Relaxed crystal structures

BiSb2Te3 (P-3m1), relaxed in r2SCAN+rVV10:
{"group": "P-3m1", "cell": {"a": 4.34, "c": 24.476}, "sites": [["Bi", "2c", 0, 0, 0.1322], ["Sb", "2d", "1/3", "2/3", 0.2963], ["Sb", "2d", "1/3", "2/3", 0.5309], ["Te", "2c", 0, 0, 0.3647], ["Te", "2d", "1/3", "2/3", 0.061], ["Te", "2d", "1/3", "2/3", 0.7833]]}
